Tetragonal Ru2CuO6 from first principles

The starting structure is a guess, made by putting other elements into another crystal's structure, and relaxing or resizing it with learned potentials.

Method
The geometry is from r2SCAN (500 eV cutoff) under symmetry constraints. Single-point runs followed with the hybrid HSE06. Values from PBEsol follow a separate relaxation.

Computing times, on virtual CPUs of a shared Intel Xeon server
Method | k-points | One run
r2SCAN | 7×7×4 | 92 s on 2 CPUs
PBEsol | 7×7×4 | 81 s on 1 CPU
r2SCAN (second run) | 7×7×4 | 1.8 min on 1 CPU
HSE06 | 7×7×4 | 1.8 min on 8 CPUs
PBEsol+DMFT (w2dynamics) | 8×8×4 | not given
One run is the wall time to compute the 18-atom cell from scratch, at fixed geometry with those k-points, plus any analysis of its bands, orbitals and charges, which differs between methods. DMFT's k-points and times are for primitive cells, which can have fewer atoms, and one run covers its bands and all the iterations of its loop.

HSE06 tends to make a metal's bands too wide and its moments too large, so a GGA is often nearer to measurement. The density of states is a broadened average over interpolated bands, and can be 20% or more from the value at the Fermi level itself.

Properties
Formation energy (eV/atom): r2SCAN gives −0.995, PBEsol gives −0.947
Volume per atom (Å³): r2SCAN gives 10.21, PBEsol gives 10.15
Bulk modulus (GPa): PBEsol gives 226
Density of states within 0.4 eV of E_F (states/eV per atom): r2SCAN gives 0.57, HSE06 gives 0.41, PBEsol gives 0.59
Shear modulus (GPa): PBEsol gives 78
Highest phonon at Γ (cm⁻¹): PBEsol gives 744

It has no band gap in r2SCAN, and the states at the Fermi level are mainly Ru d and O p. It has none in HSE06 either. The machine-learned potential MACE-MPA-0 disagrees on the shear modulus, giving 52 GPa. Dynamical mean-field theory (PBEsol+DMFT in w2dynamics; U = 9.4 eV and J = 0.98 eV on Cu d; U = 4.8 eV and J = 0.62 eV on Ru d; a static U of 8 eV on O p) describes the paramagnet at 600 K. Such results depend on U and J, and some true Mott insulators stay metals. The paramagnet is a Fermi liquid. It has a mass enhancement of 1.5 and no large unscreened d moment.

Stability
At 0 K, PBEsol finds no imaginary vibration at the zone centre.

Structure
The crystal is tetragonal (P42/mnm). Its primitive cell in POSCAR format:
Ru2CuO6
1.0
4.4826 0 0
0 4.4826 0
0 0 9.15
O Cu Ru
12 2 4
Direct
0.3068 0.3068 0
0.6932 0.6932 0
0.1932 0.8068 0.5
0.8068 0.1932 0.5
0.2954 0.2954 0.3251
0.7046 0.7046 0.6749
0.2046 0.7954 0.8251
0.7954 0.2046 0.1749
0.7046 0.7046 0.3251
0.2954 0.2954 0.6749
0.7954 0.2046 0.8251
0.2046 0.7954 0.1749
0 0 0
0.5 0.5 0.5
0 0 0.3328
0 0 0.6672
0.5 0.5 0.8328
0.5 0.5 0.1672